Relaxed structures: C2/c Y2SiO5(10-1) on R-3m RbHoS2(0001)

1 cell of Y2SiO5(10-1) on 6 of RbHoS2(0001), with [010] along [1-100]; the film is strained by +3.9% and −3.4% in the plane and +0.4% along its normal. The learned potential PET-MAD placed the film on the substrate, for up to three pairs of terminations. DFT then relaxed up to 6 Å on each side of the interface, with the rest of the substrate held and the rest of the film rigid, and the same atoms of each slab alone.

The interface (18 Ho, 80 O, 18 Rb, 36 S, 16 Si and 32 Y atoms), relaxed in r2SCAN+rVV10:
200
Lattice="-6.0337 -3.4836 0 6.0337 -10.4507 0 0 0 57.6" pbc="T T F"
Rb 1.987 -10.465 6.988
Rb -0.024 -6.981 6.988
Rb -2.035 -3.498 6.988
S 4.013 -11.615 9.044
S 2.002 -8.131 9.044
S -0.009 -4.648 9.044
S 0.001 -11.609 9.067
S -2.011 -8.125 9.067
S -4.022 -4.642 9.067
Ho 4.033 -9.284 10.513
Ho 2.021 -5.801 10.513
Ho 0.01 -2.317 10.513
Ho 1.989 -12.784 10.551
Ho -0.022 -9.3 10.551
Ho -2.034 -5.817 10.551
S 6.018 -10.457 12.026
S 2.022 -10.442 12.027
S 0.01 -6.958 12.027
S 4.006 -6.974 12.026
S -2.001 -3.474 12.027
S 1.995 -3.49 12.026
Rb 0 -11.612 14.34
Rb -2.011 -8.128 14.34
Rb 2.011 -8.128 14.34
Rb -4.022 -4.645 14.34
Rb 0 -4.645 14.34
Rb -2.011 -1.161 14.34
S 0 -9.29 16.678
S 4.022 -9.29 16.678
S -2.011 -5.806 16.678
S 2.011 -5.806 16.678
S -4.022 -2.322 16.678
S 0 -2.322 16.678
Ho 2.011 -10.451 18.142
Ho 0 -6.967 18.142
Ho 4.022 -6.967 18.142
Ho -2.011 -3.484 18.142
Ho 2.011 -3.484 18.142
Ho 0 0 18.142
S 0 -11.612 19.607
S -2.011 -8.128 19.607
S 2.011 -8.128 19.607
S -4.022 -4.645 19.607
S 0 -4.645 19.607
S -2.011 -1.161 19.607
Rb 0 -9.29 21.945
Rb 4.022 -9.29 21.945
Rb -2.011 -5.806 21.945
Rb 2.011 -5.806 21.945
Rb -4.022 -2.322 21.945
Rb 0 -2.322 21.945
S 1.993 -10.438 24.345
S 5.971 -10.425 24.305
S -0.035 -6.988 24.287
S 3.983 -7.009 24.328
S -2.065 -3.488 24.277
S 1.984 -3.497 24.258
Ho -4.08 -4.682 25.749
Ho -0.022 -4.652 25.742
Ho -0.026 -11.595 25.767
Ho -2.087 -8.145 25.789
Ho 1.936 -8.079 25.798
Ho -2.028 -1.205 25.753
S -0.032 -2.325 27.142
S -0.063 -9.264 27.187
S -2.068 -5.822 27.212
S 1.948 -5.79 27.231
S -4.092 -2.372 27.222
S 4.025 -9.333 27.444
Rb -1.906 -3.468 29.212
Rb 1.672 -10.605 29.284
Rb -0.083 -6.906 29.427
Y 4.966 -9.569 30.024
O -0.018 -0.839 30.649
O -0.495 -11.119 30.704
O -2.377 -9.168 30.697
O 0.456 -3.528 30.745
Y -3.509 -7.45 31.173
O 3.324 -9.921 31.404
Si -1.227 -9.942 31.537
O -1.892 -6.066 31.569
Si 0.168 -2.149 31.555
O -0.142 -8.824 32.142
Y 2.132 -8.366 32.368
O -4.535 -5.451 32.526
Y -2.614 -4.176 32.475
O -1.173 -2.414 32.471
O 4.01 -7.171 32.777
O 1.134 -6.451 33.053
O -3.874 -2.412 33.08
Y 3.724 -11.116 33.371
O -3.207 -7.867 33.433
Y -1.036 -7.029 33.424
O 5.489 -9.798 33.642
Si 0.977 -13.063 34.193
O 2.621 -9.303 34.162
Si 1.923 -5.561 34.178
O -2.161 -5.201 34.214
Y -1.398 -11.361 34.773
Y -4.421 -6.079 34.766
O 0.843 -11.688 35.046
O 0.809 -4.705 34.984
O 2.826 -6.42 35.191
O -4.691 -3.868 35.16
O 3.573 -11.454 35.691
O -0.751 -6.984 35.7
O -0.363 -9.575 35.867
O -0.406 -2.662 35.907
Y 1.88 -9.979 36.149
Y -1.2 -4.796 36.15
O 3.785 -8.557 36.662
Si -0.488 -8.207 36.723
O -3.387 -5.733 36.663
Si -1.552 -1.854 36.724
Y 2.865 -6.63 37.399
Y -4.595 -3.974 37.403
O 0.968 -8.036 37.48
O -2.425 -3.036 37.481
O -1.663 -8.384 37.83
O -0.81 -0.921 37.829
O 0.69 -12.459 38.131
O 1.535 -5 38.127
O 2.306 -10.346 38.484
O -1.095 -5.351 38.483
Y 4.472 -9.408 38.559
Y -2.991 -6.752 38.563
Si 1.43 -11.527 39.237
Si 0.362 -5.176 39.237
O 3.263 -7.65 39.298
O -3.909 -4.824 39.3
Y 1.076 -8.587 39.812
Y -2.002 -3.398 39.813
O 0.287 -10.715 40.046
O 0.242 -3.774 40.038
O 2.375 -12.37 40.236
O 0.611 -6.416 40.24
O 4.762 -9.511 40.811
O -3.042 -7.042 40.816
O -0.954 -8.697 41
O -0.905 -1.703 41.006
Y -1.741 -10.827 41.238
Y -4.694 -5.559 41.237
Si 5.005 -10.754 41.811
O 2.106 -8.28 41.751
Si -2.093 -7.885 41.812
O -2.789 -4.137 41.75
Y 0.898 -6.521 42.491
Y -3.709 -2.21 42.488
O 3.068 -5.583 42.569
O -5.606 -3.616 42.568
O 3.83 -10.931 42.918
O -1.351 -6.952 42.917
O 0.994 -11.031 43.215
O 0.149 -4.556 43.219
O 4.398 -7.898 43.571
O -4.268 -5.926 43.572
Y -2.102 -4.987 43.648
Y 2.502 -9.299 43.651
Si -0.178 -11.207 44.325
Si 0.889 -3.623 44.326
O 1.584 -7.371 44.388
O -3.311 -3.23 44.387
Y -2.543 -9.429 44.901
Y -5.499 -4.167 44.9
O -0.299 -9.804 45.126
O -0.253 -2.811 45.134
O 1.817 -4.458 45.349
O 0.084 -12.424 45.353
O 2.496 -9.485 45.868
O -1.929 -5.077 45.864
O 4.544 -11.192 46.058
O -1.482 -7.705 46.058
Y 0.767 -8.068 46.288
Y -2.296 -2.872 46.288
Si 3.398 -10.373 46.849
Si -1.616 -6.301 46.846
O 2.784 -6.63 46.895
O -4.551 -3.898 46.894
O 2.456 -11.562 47.502
O -0.116 -6.08 47.5
Y 0.31 -12.509 47.655
Y 1.776 -4.693 47.654
O 4.109 -9.52 48.043
O -2.712 -6.488 48.039
O 1.149 -8.485 48.461
O -2.126 -3.413 48.458
O -0.447 -10.661 48.751
Y 3.285 -7.498 48.774
Y -4.049 -4.764 48.776
O 0.555 -3.112 48.751
O 1.969 -5.934 49.468
O -4.746 -2.844 49.471
Si 0.475 -9.554 49.572
Si -0.866 -3.362 49.57
Y 2.892 -11.884 49.725
Y -0.055 -6.618 49.722
O 1.761 -10.178 50.316
O -0.968 -4.788 50.314
O -0.485 -8.598 50.444
O -1.216 -2.057 50.448

The strained slab of C2/c Y2SiO5(10-1) alone (80 O, 16 Si and 32 Y atoms), relaxed in r2SCAN+rVV10:
128
Lattice="-6.0337 -3.4836 0 6.0337 -10.4507 0 0 0 33.6" pbc="T T F"
O -0.275 -10.824 6.911
O 0.412 -3.46 6.907
O -2.504 -9.216 7.01
O 0.134 -0.726 7.011
Y 5.3 -9.329 7.587
Y -3.672 -7.542 7.585
Si -1.25 -9.874 7.773
Si 0.073 -2.143 7.772
O 3.274 -10.014 7.864
O -2.068 -6.128 7.863
O -0.337 -8.774 8.616
Y 1.956 -8.46 8.552
Y -2.758 -4.212 8.554
O -1.337 -2.385 8.612
O 4.083 -7.464 8.857
O -4.683 -5.558 8.858
O 1.145 -6.423 9.264
O -4.114 -2.49 9.269
Y 3.463 -11.247 9.673
Y -1.094 -6.909 9.671
O 5.358 -9.864 9.822
O -3.241 -7.861 9.82
O 2.467 -9.312 10.434
O -2.275 -5.082 10.435
Si 0.829 -13.129 10.468
Si 1.851 -5.572 10.464
Y 4.477 -7.88 11.032
Y 1.513 -2.624 11.033
O 0.698 -11.723 11.258
O 0.697 -4.758 11.252
O 2.745 -6.466 11.45
O -4.877 -3.901 11.452
O 3.426 -11.482 11.977
O -0.876 -7 11.974
O -0.487 -9.62 12.172
O -0.532 -2.679 12.172
Y 1.756 -9.998 12.42
Y -1.324 -4.815 12.422
O 3.661 -8.575 12.934
O -3.511 -5.752 12.934
Si -0.612 -8.225 12.995
Si -1.677 -1.873 12.996
Y 2.741 -6.649 13.671
Y -4.719 -3.992 13.675
O 0.844 -8.054 13.752
O -2.549 -3.054 13.752
O -1.787 -8.402 14.101
O -0.934 -0.94 14.101
O 0.566 -12.478 14.403
O 1.411 -5.019 14.399
O 2.182 -10.365 14.755
Y 4.348 -9.426 14.831
Y -3.115 -6.771 14.835
O -1.219 -5.369 14.754
Si 1.306 -11.545 15.509
Si 0.238 -5.195 15.509
O 3.139 -7.668 15.57
O -4.033 -4.842 15.572
Y 0.952 -8.605 16.084
Y -2.126 -3.417 16.084
O 0.163 -10.733 16.317
O 0.118 -3.792 16.31
O 2.251 -12.389 16.508
O 0.487 -6.435 16.512
O 4.638 -9.53 17.083
O -3.166 -7.061 17.087
O -1.078 -8.716 17.272
O -1.029 -1.721 17.278
Y 4.169 -7.362 17.51
Y -4.819 -5.578 17.509
O 1.982 -8.299 18.023
O -2.913 -4.155 18.022
Si 4.881 -10.772 18.083
Si -2.217 -7.903 18.084
Y 0.774 -6.539 18.763
O 2.944 -5.601 18.841
O -5.731 -3.634 18.84
Y -3.833 -2.228 18.759
O 3.706 -10.949 19.19
O -1.475 -6.97 19.189
O 0.87 -11.049 19.487
O 0.025 -4.574 19.491
O 4.274 -7.916 19.843
O -4.392 -5.945 19.844
Y 2.378 -9.318 19.923
Y -2.226 -5.006 19.919
Si -0.303 -11.225 20.597
Si 0.765 -3.641 20.597
O 1.46 -7.389 20.66
O -3.436 -3.248 20.659
Y 3.366 -5.964 21.173
Y -5.623 -4.185 21.172
O -0.423 -9.823 21.398
O -0.377 -2.83 21.406
O -0.04 -12.443 21.625
O 1.693 -4.477 21.62
O 2.372 -9.504 22.14
O -2.053 -5.095 22.136
O 4.42 -11.21 22.33
O -1.606 -7.723 22.33
Y 0.643 -8.086 22.56
Y -2.421 -2.89 22.56
Si 3.274 -10.392 23.12
Si -1.74 -6.319 23.118
O 2.66 -6.648 23.167
O -4.675 -3.917 23.166
O 2.332 -11.581 23.774
O -0.24 -6.098 23.772
Y 0.186 -12.528 23.927
Y 1.652 -4.712 23.926
O 3.984 -9.539 24.315
O -2.836 -6.507 24.311
O 1.025 -8.504 24.733
O -2.25 -3.431 24.73
O -0.571 -10.679 25.022
Y 3.161 -7.516 25.046
Y -4.173 -4.782 25.047
O 0.43 -3.131 25.023
O 1.845 -5.952 25.74
O -4.87 -2.862 25.742
Si 0.351 -9.572 25.844
Si -0.99 -3.381 25.842
Y 2.768 -11.902 25.997
Y -0.179 -6.637 25.994
O 1.637 -10.197 26.588
O -1.093 -4.806 26.586
O -0.609 -8.617 26.716
O -1.34 -2.075 26.72

The interface (18 Ho, 80 O, 18 Rb, 36 S, 16 Si and 32 Y atoms), relaxed in r2SCAN+rVV10:
200
Lattice="-6.0337 -3.4836 0 6.0337 -10.4507 0 0 0 57.6" pbc="T T F"
Rb 1.987 -10.465 6.814
Rb -0.024 -6.981 6.814
Rb -2.035 -3.498 6.814
S 0.001 -11.609 8.893
S 4.013 -11.615 8.87
S -2.011 -8.125 8.893
S 2.002 -8.131 8.87
S -4.022 -4.642 8.893
S -0.009 -4.648 8.87
Ho 4.033 -9.284 10.339
Ho 2.021 -5.801 10.339
Ho 0.01 -2.317 10.339
Ho 1.989 -12.784 10.377
Ho -0.022 -9.3 10.377
Ho -2.034 -5.817 10.377
S 6.018 -10.457 11.852
S 2.022 -10.442 11.853
S 0.01 -6.958 11.853
S 4.006 -6.974 11.852
S -2.001 -3.474 11.853
S 1.995 -3.49 11.852
Rb 0 -11.612 14.166
Rb -2.011 -8.128 14.166
Rb 2.011 -8.128 14.166
Rb -4.022 -4.645 14.166
Rb 0 -4.645 14.166
Rb -2.011 -1.161 14.166
S 0 -9.29 16.504
S 4.022 -9.29 16.504
S -2.011 -5.806 16.504
S 2.011 -5.806 16.504
S -4.022 -2.322 16.504
S 0 -2.322 16.504
Ho 2.011 -10.451 17.968
Ho 0 -6.967 17.968
Ho 4.022 -6.967 17.968
Ho -2.011 -3.484 17.968
Ho 2.011 -3.484 17.968
Ho 0 0 17.968
S 0 -11.612 19.433
S -2.011 -8.128 19.433
S 2.011 -8.128 19.433
S -4.022 -4.645 19.433
S 0 -4.645 19.433
S -2.011 -1.161 19.433
Rb 0 -9.29 21.771
Rb 4.022 -9.29 21.771
Rb -2.011 -5.806 21.771
Rb 2.011 -5.806 21.771
Rb -4.022 -2.322 21.771
Rb 0 -2.322 21.771
S -2.013 -10.418 24.098
S 2.036 -10.43 24.085
S -3.995 -6.96 24.129
S 0.009 -6.946 24.139
S -6.007 -3.493 24.089
S -1.964 -3.481 24.131
Ho 0.003 -11.588 25.459
Ho 4.064 -11.586 25.582
Ho -1.991 -8.119 25.629
Ho 2.026 -8.107 25.608
Ho -3.993 -4.65 25.585
Ho 0.053 -4.624 25.614
S 2.03 -12.746 26.934
S 3.998 -9.298 27.01
S 0.034 -9.297 27.051
S -1.991 -5.79 27.081
S 2.059 -5.782 27.074
S 0.081 -2.289 27.133
Rb 0.005 -11.792 28.98
Rb -2.068 -3.375 29.038
Rb 0.119 -6.865 29.176
O -0.172 -4.506 30.964
O 4.552 -8.787 31.168
Y 1.36 -2.945 31.155
Y 2.5 -9.378 31.331
O -2.809 -5.146 31.337
O 0.396 -10.274 31.412
O 1.487 -7.695 31.929
O 0.447 -1.278 31.927
Si -1.302 -4.971 32.02
Si -0.494 -11.473 32.147
Y -0.573 -8.534 32.679
Y -3.82 -3.45 32.681
O -0.974 -6.335 32.839
O 0.579 -12.415 32.916
O -1.582 -3.79 33.115
O -1.338 -10.637 33.258
O 1.242 -3.341 33.368
O 3.342 -11.916 33.475
O 2.833 -9.354 33.506
O -2.8 -8.514 33.463
Y -0.458 -1.917 33.844
Y 2.466 -7.161 33.864
Si 3.148 -10.624 34.443
Si 2.179 -4.191 34.366
O 0.334 -8.06 34.526
O -4.655 -4.004 34.526
Y -0.865 -6.22 35.142
Y 0.391 -12.471 35.176
O 4.582 -10.428 35.235
O 1.3 -5.326 35.195
O -3.088 -6.724 35.44
O 1.962 -10.832 35.531
O -0.769 -10.797 36.033
O -1.731 -4.369 36.005
O 2.579 -7.676 36.247
O -0.066 -2.256 36.245
Y 0.724 -9.104 36.391
Y -3.948 -4.84 36.39
Si 4.006 -7.484 37.035
Si -0.96 -3.384 37.036
O -0.265 -7.132 37.098
O -5.16 -2.991 37.097
Y 4.72 -10.895 37.611
Y 1.642 -5.706 37.611
O -2.148 -9.565 37.836
O -2.102 -2.572 37.844
O 4.255 -8.724 38.038
O -0.014 -4.227 38.034
O 0.602 -9.35 38.614
O -3.662 -4.852 38.609
O 2.69 -11.005 38.798
O -3.294 -7.494 38.804
Y -1.05 -7.867 39.035
Y -4.13 -2.684 39.037
O 5.75 -10.588 39.55
O 0.855 -6.445 39.549
Si 1.551 -10.193 39.611
Si -3.418 -6.095 39.61
Y 4.543 -8.829 40.29
Y -0.065 -4.518 40.286
O 0.678 -11.374 40.368
O -1.963 -5.924 40.367
O 2.293 -9.26 40.716
O 1.44 -2.788 40.717
O 3.793 -6.864 41.018
O -1.395 -2.888 41.014
O -0.624 -8.234 41.37
Y 1.542 -7.295 41.446
O -4.025 -3.239 41.37
Y 0.113 -1.156 41.45
Si -1.5 -9.414 42.124
Si -2.568 -3.064 42.124
O 5.228 -9.679 42.187
O 0.333 -5.538 42.185
Y 1.101 -11.737 42.7
Y -1.855 -6.475 42.699
O -2.643 -8.603 42.933
O -2.689 -1.661 42.925
O -0.555 -10.258 43.123
O -2.32 -4.304 43.127
O 1.831 -7.399 43.698
O 0.061 -1.446 43.703
O 2.199 -10.041 43.893
O -3.884 -6.585 43.887
Y 4.443 -10.414 44.124
Y 1.362 -5.231 44.125
O 0.314 -12.475 44.637
O -0.824 -6.168 44.638
Si 2.075 -8.642 44.698
Si 1.01 -2.289 44.699
Y -0.606 -10.548 45.375
Y -2.032 -4.409 45.378
O 3.531 -8.471 45.455
O 0.138 -3.47 45.456
O 0.877 -8.827 45.769
O -4.261 -4.833 45.773
O -1.865 -8.801 46.242
O -2.918 -2.442 46.239
O 4.702 -10.751 46.464
O 1.521 -5.623 46.465
Y -0.319 -7.152 46.581
Y -5.117 -2.955 46.576
O -0.202 -11.573 47.257
Si 2.957 -5.619 47.26
O -1.349 -5.269 47.26
Si -2.053 -1.542 47.258
Y 3.615 -9.123 47.914
Y 0.657 -3.863 47.913
O 3.086 -7.024 48.007
O -0.901 -2.359 48.006
O 3.116 -11.372 48.503
O -3.183 -8.043 48.504
O 1.496 -9.232 48.777
O -0.342 -7.27 48.831
O -4.224 -5.568 48.779
O -5.002 -2.996 48.824
Y 0.569 -11.259 49.213
Y -2.006 -5.776 49.218
O 4.536 -8.399 49.752
Si 0.591 -8.26 49.754
Si -4.615 -4.296 49.753
O -0.433 -4.299 49.753
Y 3.463 -6.622 50.124
Y -1.434 -2.482 50.125
O -0.444 -9.378 50.403
O -3.131 -3.957 50.404
O 1.544 -7.399 50.725
O 0.195 -1.205 50.722

The strained slab of C2/c Y2SiO5(10-1) alone (80 O, 16 Si and 32 Y atoms), relaxed in r2SCAN+rVV10:
128
Lattice="-6.0337 -3.4836 0 6.0337 -10.4507 0 0 0 33.6" pbc="T T F"
O 4.572 -8.735 6.956
O -0.081 -4.457 6.954
O 0.522 -10.246 7.264
O -2.78 -5.191 7.265
Y 2.647 -9.505 7.529
Y 1.548 -3.175 7.528
Si -0.497 -11.368 7.924
O 1.585 -7.733 7.922
Si -1.299 -4.865 7.924
O 0.545 -1.368 7.919
Y -0.477 -8.37 8.474
Y -3.907 -3.385 8.47
O 0.442 -12.358 8.839
O -0.91 -6.171 8.842
O -1.398 -10.401 8.911
O -1.687 -3.599 8.906
O 3.283 -11.594 9.173
O -2.994 -8.252 9.172
O 3.019 -9.12 9.654
O 1.03 -3.303 9.653
Y 2.511 -7.018 9.758
Y -0.537 -1.812 9.757
Si 3.178 -10.523 10.405
O 0.31 -8.042 10.421
Si 2.166 -4.14 10.403
O -4.584 -3.901 10.418
Y 0.42 -12.454 11.095
Y -0.815 -6.199 11.098
O 4.619 -10.504 11.194
O 1.429 -5.377 11.194
O 1.976 -10.821 11.439
O -3.008 -6.732 11.437
O -0.774 -10.774 11.902
O -1.68 -4.322 11.9
O 2.6 -7.665 12.218
O -0.019 -2.214 12.217
Y 0.749 -9.058 12.299
Y -3.925 -4.789 12.295
Si 4.05 -7.47 12.967
O -0.221 -7.117 13.03
Si -0.916 -3.369 12.968
O -5.117 -2.976 13.029
Y 4.763 -10.88 13.542
Y 1.685 -5.692 13.543
O -2.104 -9.551 13.768
O -2.059 -2.558 13.776
O 4.299 -8.71 13.97
O 0.029 -4.213 13.966
O 0.646 -9.336 14.546
O -3.618 -4.837 14.541
O 2.734 -10.991 14.73
O -3.251 -7.48 14.736
Y -1.007 -7.853 14.967
Y -4.087 -2.67 14.969
O 5.794 -10.574 15.482
Si 1.594 -10.178 15.543
O 0.898 -6.43 15.481
Si -3.375 -6.08 15.542
Y 4.586 -8.814 16.222
Y -0.021 -4.503 16.218
O 0.722 -11.36 16.3
O -1.919 -5.909 16.299
O 2.337 -9.245 16.648
O 1.484 -2.774 16.648
O 3.837 -6.849 16.95
O -1.352 -2.873 16.945
O -0.581 -8.22 17.302
O -3.982 -3.224 17.301
Y 1.586 -7.281 17.378
Y 0.156 -1.142 17.382
O 5.272 -9.664 18.119
Si -1.457 -9.4 18.056
O 0.376 -5.523 18.117
Si -2.525 -3.05 18.056
Y 1.144 -11.722 18.631
Y -1.811 -6.46 18.631
O -2.599 -8.588 18.864
O -2.645 -1.647 18.857
O -0.511 -10.243 19.055
O -2.276 -4.289 19.058
O 1.875 -7.384 19.63
O 0.105 -1.432 19.634
O 2.242 -10.027 19.825
O -3.84 -6.57 19.819
Y 4.486 -10.399 20.056
Y 1.406 -5.217 20.057
O 0.358 -12.461 20.569
Si 2.118 -8.627 20.63
O -0.781 -6.154 20.57
Si 1.054 -2.275 20.631
Y -0.562 -10.534 21.307
Y -1.988 -4.394 21.31
O 3.574 -8.456 21.387
O 0.181 -3.456 21.388
O 0.92 -8.813 21.701
O -4.218 -4.819 21.705
O -1.821 -8.786 22.174
O -2.875 -2.427 22.171
O 4.746 -10.736 22.395
O 1.564 -5.609 22.396
Y -0.275 -7.138 22.513
Y -5.073 -2.94 22.507
O -0.158 -11.559 23.188
Si 3.001 -5.604 23.192
O -1.305 -5.255 23.192
Si -2.009 -1.528 23.19
Y 3.659 -9.109 23.846
Y 0.7 -3.849 23.845
O 3.129 -7.01 23.939
O -0.857 -2.344 23.938
O 3.16 -11.358 24.435
O -3.139 -8.029 24.436
O 1.539 -9.218 24.709
O -4.18 -5.554 24.711
O -0.299 -7.255 24.763
O -4.958 -2.981 24.756
Y 0.613 -11.245 25.145
Y -1.962 -5.761 25.15
O 4.58 -8.385 25.684
Si 0.634 -8.245 25.686
Si -4.571 -4.282 25.684
O -0.389 -4.284 25.685
Y 3.507 -6.608 26.056
Y -1.39 -2.467 26.057
O -0.4 -9.363 26.335
O -3.088 -3.943 26.336
O 1.587 -7.385 26.657
O 0.239 -1.19 26.654
